Relaxed crystal structures

Rb3Cd2F7 (I4/mmm), relaxed in r2SCAN:
{"group": "I4/mmm", "cell": {"a": 4.417, "c": 22.644}, "sites": [["Rb", "2a", 0, 0, 0], ["Rb", "4e", 0, 0, 0.1843], ["Cd", "4e", 0, 0, 0.402], ["F", "2b", 0, 0, 0.5], ["F", "4e", 0, 0, 0.3049], ["F", "8g", 0, 0.5, 0.0957]]}

Rb3AcF6 (P21/c), relaxed in r2SCAN:
{"group": "P2_1/n", "cell": {"a": 6.798, "b": 7.057, "c": 9.612, "beta": 92.63}, "sites": [["Ac", "2a", 0, 0, 0], ["Rb", "2d", 0, 0, 0.5], ["Rb", "4e", 0.5233, 0.9449, 0.24], ["F", "4e", 0.1341, 0.0751, 0.2306], ["F", "4e", 0.7139, 0.1804, 0.0549], ["F", "4e", 0.1785, 0.2696, 0.9141]]}

RbF (Fm-3m), relaxed in HSE06:
{"group": "Fm-3m", "cell": {"a": 5.691}, "sites": [["Rb", "4a", 0, 0, 0], ["F", "4b", 0.5, 0.5, 0.5]]}

RbBa2F5 (C2/c), relaxed in r2SCAN:
{"group": "C2/c", "cell": {"a": 14.261, "b": 6.288, "c": 8.557, "beta": 108.08}, "sites": [["Rb", "4a", 0, 0, 0], ["Ba", "8f", 0.1764, 0.5166, 0.3368], ["F", "4e", 0, 0.6787, 0.25], ["F", "8f", 0.1691, 0.2559, 0.0954], ["F", "8f", 0.1666, 0.7487, 0.0695]]}

Rb2SrF4 (Cmce), relaxed in r2SCAN:
{"group": "Cmce", "cell": {"a": 6.436, "b": 14.031, "c": 6.819}, "sites": [["Sr", "4a", 0, 0, 0], ["Rb", "8f", 0, 0.35, 0.0159], ["F", "8e", 0.25, 0.0288, 0.25], ["F", "8f", 0, 0.1654, 0.9184]]}

Fr2RbCdF5 (P4/mmm), relaxed in r2SCAN:
{"group": "P4/mmm", "cell": {"a": 4.461, "c": 10.274}, "sites": [["Cd", "1a", 0, 0, 0], ["Rb", "1b", 0, 0, 0.5], ["Fr", "2h", 0.5, 0.5, 0.2158], ["F", "2f", 0, 0.5, 0], ["F", "2g", 0, 0, 0.2194], ["F", "1d", 0.5, 0.5, 0.5]]}

Cs5Cd2F9 (I4/mmm), relaxed in r2SCAN:
{"group": "I4/mmm", "cell": {"a": 4.459, "c": 35.409}, "sites": [["Cs", "2a", 0, 0, 0], ["Cs", "4e", 0, 0, 0.4159], ["Cs", "4e", 0, 0, 0.2928], ["Cd", "4e", 0, 0, 0.1458], ["F", "2b", 0, 0, 0.5], ["F", "4e", 0, 0, 0.083], ["F", "4e", 0, 0, 0.2084], ["F", "8g", 0, 0.5, 0.1457]]}
